Relaxed surfaces of Hf2CoGe2 (C2/m)

Miller indices refer to the conventional cell with roughly a = 9.8 Å, b = 3.9 Å, c = 9.6 Å, beta = 116.8°. A slab's termination, or an adsorbate's site, needn't be the most stable one. Unless it was free, the lattice is the bulk crystal's, which may come from another functional.

A (001) slab (2 Co, 4 Ge and 4 Hf atoms), relaxed in r2SCAN:
10
Lattice="3.9071 0 0 1.9536 4.8623 0 0 0 21.6479" pbc="T T F"
Ge 3.907 1.856 7.378
Hf 1.954 3.846 7.669
Hf 1.954 1.164 9.299
Co 3.907 3.365 9.32
Ge 1.954 4.061 10.423
Ge 3.907 1.751 11.225
Co 1.954 2.447 12.328
Hf 3.907 4.647 12.349
Hf 3.907 1.965 13.979
Ge 1.954 3.955 14.269

A (001) slab with O added as an adsorbate (6 Co, 12 Ge, 12 Hf and 1 O atoms), relaxed in r2SCAN with the first 15 atoms held:
31
Lattice="5.8607 4.8623 0 -5.8607 4.8623 0 0 0 21.6479" pbc="T T F"
Ge 0 1.856 6.128
Ge -1.954 6.718 6.128
Ge 1.954 6.718 6.128
Hf -1.954 3.846 6.419
Hf 1.954 3.846 6.419
Hf 0 8.708 6.419
Hf -3.907 6.026 8.049
Hf 0 6.026 8.049
Hf 3.907 6.026 8.049
Co -3.907 3.365 8.07
Co 0 3.365 8.07
Co 3.907 3.365 8.07
Ge -1.954 4.061 9.173
Ge 1.954 4.061 9.173
Ge 0 8.923 9.173
Ge 0.001 1.74 10.026
Ge -1.954 6.602 10.026
Ge 1.954 6.605 9.958
Co -1.969 2.41 11.018
Co 1.953 2.459 11.044
Co 0.015 7.272 11.019
Hf -3.907 4.556 11.074
Hf -0.044 4.625 11.096
Hf 3.951 4.626 11.096
Hf 1.953 6.828 12.731
Ge 1.954 4.184 12.804
Hf 0.349 1.852 12.97
Ge -1.906 3.826 12.978
Hf -2.301 6.714 12.969
Ge -0.048 8.689 12.978
O 1.954 1.641 14.102

A (001) slab (6 Co, 12 Ge and 12 Hf atoms), relaxed in r2SCAN with the first 15 atoms held:
30
Lattice="5.8607 4.8623 0 -5.8607 4.8623 0 0 0 21.6479" pbc="T T F"
Ge 0 1.856 6.128
Ge -1.954 6.718 6.128
Ge 1.954 6.718 6.128
Hf -1.954 3.846 6.419
Hf 1.954 3.846 6.419
Hf 0 8.708 6.419
Hf -3.907 6.026 8.049
Hf 0 6.026 8.049
Hf 3.907 6.026 8.049
Co -3.907 3.365 8.07
Co 0 3.365 8.07
Co 3.907 3.365 8.07
Ge -1.954 4.061 9.173
Ge 1.954 4.061 9.173
Ge 0 8.923 9.173
Ge 0 1.745 9.972
Ge -1.953 6.608 9.972
Ge 1.954 6.611 9.974
Co -1.954 2.436 11.077
Co 1.953 2.435 11.074
Hf -3.907 4.637 11.096
Hf 0 4.64 11.099
Hf 3.907 4.64 11.099
Co 0 7.298 11.077
Hf -0.001 1.955 12.727
Hf -1.952 6.817 12.726
Hf 1.953 6.82 12.73
Ge -1.953 3.945 13.02
Ge 1.954 3.943 13.017
Ge -0.001 8.808 13.02
